Relaxed structures: I23 Bi12GeO20(110) on Ia-3 Lu2O3(110)

1 cell of Bi12GeO20(110) on 1 of Lu2O3(110), with [1-11] along [1-1-1]; the film is strained by +1.2% and +1.2% in the plane and −0.7% along its normal. The learned potential PET-MAD placed the film on the substrate, for up to three pairs of terminations. DFT then relaxed up to 6 Å on each side of the interface, with the rest of the substrate held and the rest of the film rigid, and the same atoms of each slab alone.

The interface (36 Bi, 3 Ge, 40 Lu and 120 O atoms), relaxed in r2SCAN+rVV10:
199
Lattice="8.8676 0 0 -2.9559 8.3605 0 0 0 53.76" pbc="T T F"
O 3.718 2.289 7.341
O 0.826 4.126 7.258
Lu 4.181 0.213 7.488
O 6.438 5.718 7.48
O 2.374 6.754 7.499
Lu 1.488 2.146 7.662
Lu 4.46 6.322 7.699
O 8.203 1.874 7.849
Lu -1.201 4.028 7.84
O 2.187 0.006 7.881
Lu 1.667 5.172 8.93
O 3.911 5.049 9.241
O 5.08 7.588 9.211
O 5.077 0.771 9.269
Lu 4.254 2.891 9.345
Lu -1.661 7.018 9.259
O 1.996 2.998 9.54
O 6.369 3.281 9.507
O -0.438 5.22 9.496
Lu 7.225 1.225 9.604
O 1.968 6.208 10.938
O -0.718 8.261 10.86
Lu 4.228 6.411 10.987
O -0.435 2.232 11.132
Lu -1.466 4.191 11.203
Lu 1.472 8.357 11.218
O 6.359 6.129 11.279
Lu 1.685 1.959 11.431
O 3.935 2.155 11.438
O 6.63 0.071 11.544
Lu -1.282 7.177 12.789
O 6.361 3.132 12.866
O 3.927 5.407 12.874
Lu 7.586 1.322 13.03
O -0.449 5.082 12.951
Lu 1.674 5.503 13.03
O 1.985 3.361 13.108
O 0.832 0.77 13.194
O 0.832 7.595 13.185
Lu 4.238 3.274 13.27
O 3.788 8.356 14.52
Lu 7.194 4.319 14.6
O -2.252 6.504 14.605
O 3.659 1.77 14.755
Lu 1.478 2.09 14.84
Lu 4.434 6.27 14.84
O -0.704 2.41 14.925
O 2.252 6.037 15.075
Lu 1.674 8.222 15.08
O 5.079 4.185 15.159
Lu 7.586 0.906 16.41
O 2.123 3.41 16.486
O -0.832 4.946 16.494
O 0.971 0.819 16.571
Lu 4.238 2.858 16.65
Lu -1.674 7.038 16.65
O 0.449 7.459 16.729
O 5.463 1.048 16.814
O 4.941 7.134 16.806
Lu 1.282 5.364 16.89
O 5.208 4.094 18.14
O 7.896 2.046 18.225
Lu 1.282 2.229 18.22
O 2.507 6.411 18.375
Lu 4.434 0 18.46
O 3.405 1.95 18.545
Lu -1.478 4.18 18.46
Lu 4.63 6.132 18.7
O -1.985 6.315 18.695
O 0.703 4.267 18.78
Lu 4.625 2.991 20.017
O 0.955 1.223 20.083
O 0.451 7.313 20.124
O 5.468 0.891 20.197
Lu 7.588 1.298 20.259
Lu 1.678 5.516 20.307
O 4.958 7.525 20.34
O 6.748 3.428 20.407
O 3.779 4.945 20.419
Lu -1.68 7.477 20.489
O 3.645 2.3 21.776
Lu 4.242 0.113 21.861
O 0.784 4.293 21.886
Lu 1.456 2.189 22.042
O 6.66 6.006 22.08
Lu 4.402 6.275 22.115
Lu -1.322 4.042 22.232
O 2.273 6.574 22.206
O 8.164 1.9 22.271
O 2.114 0.125 22.35
O 5.022 7.705 23.548
O 6.325 3.24 23.748
O 5.001 0.775 23.777
Lu 4.094 2.735 23.829
O 3.992 4.889 23.757
Lu 1.751 5.04 23.83
Lu -1.786 7.356 23.765
Lu 7.032 1.151 24.02
O 1.995 2.927 23.951
O -0.221 5.981 24.363
Bi 5.764 4.944 25.267
O -1.984 7.778 25.881
O 4.8 3.215 26.059
O 1.636 5.087 26.069
O 7.105 0.996 26.165
O 4.433 6.101 26.48
Bi -0.027 6.577 26.466
Bi 4.805 1.202 26.896
O -1.431 5.17 27.116
Bi 5.254 7.923 27.261
O 2.91 2.097 27.67
Bi 2.948 4.914 27.668
Bi -0.516 3.317 27.951
O 2.571 7.038 28.107
O 5.603 1.412 28.851
O 0.947 4.533 28.884
O 0.457 1.385 29.039
Ge 2.218 1.317 29.071
O -0.215 7.995 29.144
O 7.291 3.688 29.715
Bi 2.244 7.711 30.023
Bi 5.191 3.233 30.091
Bi -1.721 6.409 30.252
O 2.76 2.205 30.507
O 4.379 7.715 30.567
O 2.842 5.46 30.777
Bi 1.199 4.205 31.094
Bi 8.189 1.112 31.297
O -0.048 6.023 31.433
O 5.695 1.934 31.625
O 5.857 5.126 31.644
O -1.977 8.047 31.702
Bi 2.872 0.617 32.424
Bi 4.178 5.962 32.531
O 7.438 0.702 33.332
O 1.523 1.917 33.314
O 3.932 3.867 33.255
O 1.377 5.015 33.52
Bi 5.83 2.785 33.657
Bi -0.747 5.582 33.863
O -0.187 7.574 34.181
O 4.493 1.341 34.358
O 5.701 6.332 34.583
Bi 2.256 3.526 34.69
Bi -0.081 0.637 34.915
Bi 2.246 7.717 34.983
O -0.216 2.826 35.194
O 6.885 0.404 36.027
O -0.316 5.495 36.034
O 3.323 5.462 36.004
Ge 5.092 5.506 36.03
O 5.641 3.825 36.051
O 1.379 7.972 36.866
Bi -0.743 3.557 37.076
Bi -0.728 7.365 37.146
Bi 4.167 2.175 37.37
O 5.662 6.353 37.48
O 1.366 3.546 37.703
O -0.066 1.218 37.88
Bi 7.111 0.025 38.198
Bi 2.278 5.293 38.401
O 5.864 1.842 38.538
O 2.901 0.945 38.748
O -0.217 6.114 38.729
O 3.935 3.866 38.806
Bi 5.828 4.797 39.528
Bi 1.222 1.782 39.635
O 1.526 4.882 40.436
O 4.479 6.097 40.418
O -1.98 8.047 40.359
O 7.289 0.835 40.624
Bi -0.081 6.965 40.761
Bi 5.165 1.402 40.967
O 5.781 3.389 41.254
O -1.424 5.536 41.489
O 2.644 2.157 41.635
Bi 5.189 7.671 41.78
Bi 2.891 4.817 42.029
Bi -0.723 3.554 42.053
O 2.664 6.979 42.313
O 5.569 1.304 43.088
O 0.363 1.266 43.219
Ge 2.17 1.405 43.157
O 1.021 4.549 43.171
O -0.174 8.111 43.167
O 7.397 3.673 43.977
Bi 2.087 7.839 44.171
O 2.707 2.363 44.501
Bi 5.339 3.096 44.518
Bi -1.539 6.347 44.605
O 4.313 7.767 44.662
O 3.05 5.443 45.085
Bi 8.297 1.199 45.3
Bi 1.356 4.246 45.269
O 0.208 6.041 45.607
O 6.177 1.691 45.779
O 5.91 5.059 45.767
O -2.451 7.739 46.091
Bi 4.535 6.45 46.402

The strained slab of I23 Bi12GeO20(110) alone (36 Bi, 3 Ge and 60 O atoms), relaxed in r2SCAN+rVV10:
99
Lattice="8.8676 0 0 -2.9559 8.3605 0 0 0 34.56" pbc="T T F"
Bi 6.162 5.293 6.925
O -2.131 7.498 7.211
O 4.385 6.119 7.531
O 1.106 5.252 7.554
O 7.236 1.088 7.722
Bi -0.057 7.098 8.022
Bi 5.153 1.562 8.054
O 5.712 3.554 8.238
O -1.398 5.539 8.67
Bi 5.138 7.894 8.71
O 2.924 2.209 8.811
Bi 2.722 4.944 8.797
Bi -0.575 3.455 9.134
O 2.601 7.075 9.337
O 5.538 1.348 10.146
O 0.427 1.397 10.128
O -0.279 7.992 10.096
Ge 2.193 1.382 10.154
O 0.966 4.554 10.225
O 7.287 3.708 10.989
Bi 5.177 3.207 11.288
Bi 2.232 7.735 11.261
Bi -1.772 6.323 11.535
O 2.734 2.081 11.678
O 4.332 7.733 11.821
O 2.855 5.452 12.051
Bi 1.193 4.208 12.343
Bi 8.183 1.115 12.547
O -0.054 6.025 12.683
O 5.689 1.936 12.874
O 5.851 5.128 12.893
O -1.983 8.049 12.951
Bi 2.866 0.619 13.674
Bi 4.172 5.965 13.781
O 3.926 3.869 14.504
O 7.432 0.704 14.581
O 1.517 1.919 14.564
O 1.371 5.017 14.769
Bi 5.825 2.787 14.906
Bi -0.752 5.585 15.112
O -0.193 7.576 15.431
O 4.488 1.343 15.608
O 5.695 6.334 15.833
Bi 2.251 3.529 15.939
Bi -0.087 0.639 16.165
Bi 2.24 7.72 16.233
O -0.222 2.828 16.443
O 6.879 0.406 17.276
O 5.636 3.827 17.301
O -0.322 5.498 17.284
O 3.317 5.465 17.254
Ge 5.086 5.509 17.279
O 1.373 7.974 18.115
Bi -0.749 3.559 18.326
Bi -0.734 7.367 18.396
Bi 4.161 2.178 18.62
O 5.656 6.356 18.729
O 1.36 3.549 18.953
O -0.072 1.22 19.129
Bi 7.105 0.028 19.447
Bi 2.272 5.295 19.651
O 5.858 1.845 19.787
O 2.895 0.948 19.997
O -0.222 6.117 19.979
O 3.929 3.869 20.055
Bi 5.822 4.799 20.778
Bi 1.216 1.784 20.885
O -1.986 8.05 21.608
O 1.521 4.885 21.686
O 4.473 6.1 21.668
O 7.283 0.837 21.874
Bi -0.087 6.968 22.011
Bi 5.159 1.405 22.216
O 5.775 3.391 22.504
O -1.43 5.538 22.739
O 2.638 2.159 22.884
Bi 5.183 7.673 23.029
Bi -0.729 3.556 23.302
Bi 2.885 4.819 23.279
O 2.658 6.981 23.563
O 5.563 1.306 24.338
Ge 2.164 1.407 24.406
O 1.015 4.551 24.42
O -0.179 8.113 24.416
O 0.357 1.268 24.468
O 7.391 3.676 25.227
Bi 2.081 7.841 25.421
O 2.701 2.365 25.75
Bi 5.333 3.098 25.767
Bi -1.545 6.349 25.854
O 4.307 7.769 25.911
O 3.044 5.446 26.334
Bi 8.291 1.202 26.549
Bi 1.35 4.249 26.519
O 0.202 6.043 26.856
O 6.171 1.694 27.028
O 5.904 5.062 27.016
O -2.457 7.742 27.34
Bi 4.529 6.453 27.651

The interface (36 Bi, 3 Ge, 40 Lu and 120 O atoms), relaxed in r2SCAN+rVV10:
199
Lattice="8.8676 0 0 -2.9559 8.3605 0 0 0 53.76" pbc="T T F"
O 4.967 0.748 7.394
O 5.231 7.742 7.395
Lu 1.667 4.94 7.467
O 3.803 4.956 7.472
O -0.438 5.33 7.562
Lu 4.214 2.812 7.659
O 1.951 2.932 7.736
Lu -1.708 7.018 7.68
Lu 7.052 1.133 7.84
O 6.278 3.157 7.787
Lu 4.241 6.384 8.973
O -0.742 8.266 9.004
O 1.949 6.173 9.134
Lu -1.437 4.136 9.225
O -0.464 2.188 9.289
Lu 1.444 8.334 9.308
O 6.373 6.112 9.402
Lu 1.635 1.945 9.606
O 3.904 2.103 9.649
O 6.568 0.085 9.665
O 6.369 3.146 11.015
O 3.954 5.439 10.987
Lu -1.287 7.152 10.967
O -0.446 5.077 11.108
Lu 7.564 1.327 11.178
Lu 1.678 5.506 11.2
O 1.973 3.367 11.268
O 0.82 0.745 11.364
Lu 4.249 3.291 11.416
O 0.807 7.6 11.351
O 3.788 8.356 12.689
Lu 7.194 4.319 12.769
O -2.252 6.504 12.774
O 3.659 1.77 12.924
Lu 1.478 2.09 13.009
Lu 4.434 6.27 13.009
O -0.704 2.41 13.094
O 2.252 6.037 13.244
Lu 1.674 8.222 13.249
O 5.079 4.185 13.329
Lu 7.586 0.906 14.579
O 0.971 0.819 14.74
O 2.123 3.41 14.655
O -0.832 4.946 14.663
Lu 4.238 2.858 14.819
Lu -1.674 7.038 14.819
O 0.449 7.459 14.898
O 5.463 1.048 14.983
O 4.941 7.134 14.975
Lu 1.282 5.364 15.059
O 5.208 4.094 16.309
O 7.896 2.046 16.394
Lu 1.282 2.229 16.389
O 2.507 6.411 16.544
Lu 4.434 0 16.629
Lu -1.478 4.18 16.629
O 3.405 1.95 16.714
O 0.703 4.267 16.949
Lu 4.63 6.132 16.869
O -1.985 6.315 16.864
Lu 4.63 2.997 18.199
O 0.971 1.226 18.283
O 0.449 7.312 18.275
O 5.463 0.901 18.36
Lu 7.586 1.322 18.439
Lu 1.674 5.503 18.439
O 4.941 7.541 18.518
O 6.744 3.414 18.595
O 3.788 4.951 18.603
Lu -1.674 7.454 18.679
O 0.841 4.164 19.914
Lu 4.212 0.142 19.954
O 3.643 2.32 19.989
O 6.602 5.963 20.19
Lu 1.475 2.085 20.26
Lu 4.436 6.276 20.282
O 2.266 6.607 20.303
Lu -1.264 4.05 20.45
O 8.162 1.839 20.464
O -0.857 8.34 20.62
O 5.086 0.775 21.782
Lu 1.772 5.101 21.801
Lu 4.272 2.897 22.031
O 3.97 5.014 21.983
O 6.424 3.273 22.132
Lu -1.722 7.02 22.148
O 5.05 7.549 22.072
O 2.047 2.977 22.189
O -0.381 5.301 22.155
Lu 7.213 1.179 22.302
O 2.059 6.272 23.53
Lu 1.368 8.254 23.515
O -0.336 2.19 23.583
O -0.804 8.254 23.608
Lu -1.164 4.143 23.689
Lu 4.157 6.526 23.826
Lu 1.709 1.892 24.016
O 3.925 2.019 23.996
O 6.276 5.726 24.065
O 6.313 0.26 24.201
Bi 5.911 2.204 25.408
O -0.548 4.286 25.726
O 4.492 6.504 26.008
O 1.67 2.166 26.141
Bi 6.663 5.881 26.318
O 7.492 1.407 26.56
Bi 2.899 0.242 26.858
O 4.64 1.434 26.879
O 5.856 4.076 27.016
Bi 0.035 2.882 27.233
O 1.367 6.985 27.532
Bi 3.982 7.806 27.61
Bi 3.752 4.053 27.77
O -2.75 8.08 27.967
O 2.647 0.828 28.838
O 1.56 4.374 28.828
O 4.285 5.849 28.796
O -0.893 5.883 28.931
Ge 0.869 5.994 28.895
O 4.389 3.201 29.582
Bi -2.025 8.095 29.905
Bi 4.612 1.066 29.959
Bi 6.914 3.949 30.107
O 0.221 1.763 30.425
O 1.476 6.762 30.369
O 4.477 7.949 30.637
Bi 3.881 5.966 30.956
Bi 1.59 3.165 31.16
O 6.01 5.396 31.296
O 3.196 1.087 31.488
O 6.151 2.304 31.506
O -0.307 4.252 31.564
Bi -0.061 6.347 32.287
Bi 7.5 1 32.394
O 5.606 0.069 33.117
O 1.454 2.32 33.195
O 1.615 5.508 33.177
O 4.584 6.404 33.383
Bi 3.953 1.499 33.52
Bi 5.827 4.591 33.725
O -1.349 5.782 34.044
O 0.082 8.117 34.221
O 7.34 2.559 34.446
Bi 2.888 6.737 34.553
Bi 0.943 3.57 34.778
Bi -2.025 8.124 34.846
O 3.051 4.172 35.056
O 7.313 0.027 35.867
O 1.357 1.699 35.889
O 4.996 1.667 35.914
Ge 6.765 1.709 35.892
O 5.602 4.967 35.897
O -1.496 7.391 36.729
Bi 3.917 3.919 36.939
Bi -1.366 5.202 37.009
Bi 0.977 8.087 37.233
O 7.374 2.529 37.343
O 3.203 5.904 37.566
O 1.485 3.778 37.742
Bi 0.925 1.786 38.061
Bi 4.546 7.345 38.264
O 3.054 1.216 38.4
O 6.152 5.268 38.592
O 0.24 6.484 38.611
O 5.605 0.072 38.669
Bi 5.851 2.167 39.391
Bi 1.588 5.18 39.498
O -0.305 4.25 40.222
O 7.527 1.328 40.281
O 4.41 6.5 40.299
O 1.628 2.224 40.487
Bi -1.959 5.679 40.624
Bi 2.871 0.41 40.83
O 4.539 1.653 41.117
O 6.009 3.936 41.352
O 1.467 6.646 41.497
Bi -0.094 2.523 41.643
Bi 3.907 3.937 41.916
Bi 3.893 7.765 41.892
O -2.861 8.272 42.176
O 2.644 0.758 42.951
Ge 0.916 5.947 43.019
O 4.264 5.912 43.033
O -0.848 5.974 43.029
O 1.388 4.198 43.082
O 4.269 3.271 43.84
Bi -1.858 8.015 44.034
Bi 4.41 1.139 44.381
O 1.641 6.774 44.364
O 0.289 1.728 44.524
Bi 6.812 4.099 44.468
O 4.431 8.124 44.947
Bi 3.867 6.127 45.132
Bi 1.636 3.296 45.162
O 5.941 5.644 45.469
O 2.806 1.461 45.642
O 6.071 2.332 45.63
O -0.439 3.702 45.953
Bi 7.841 1.499 46.265
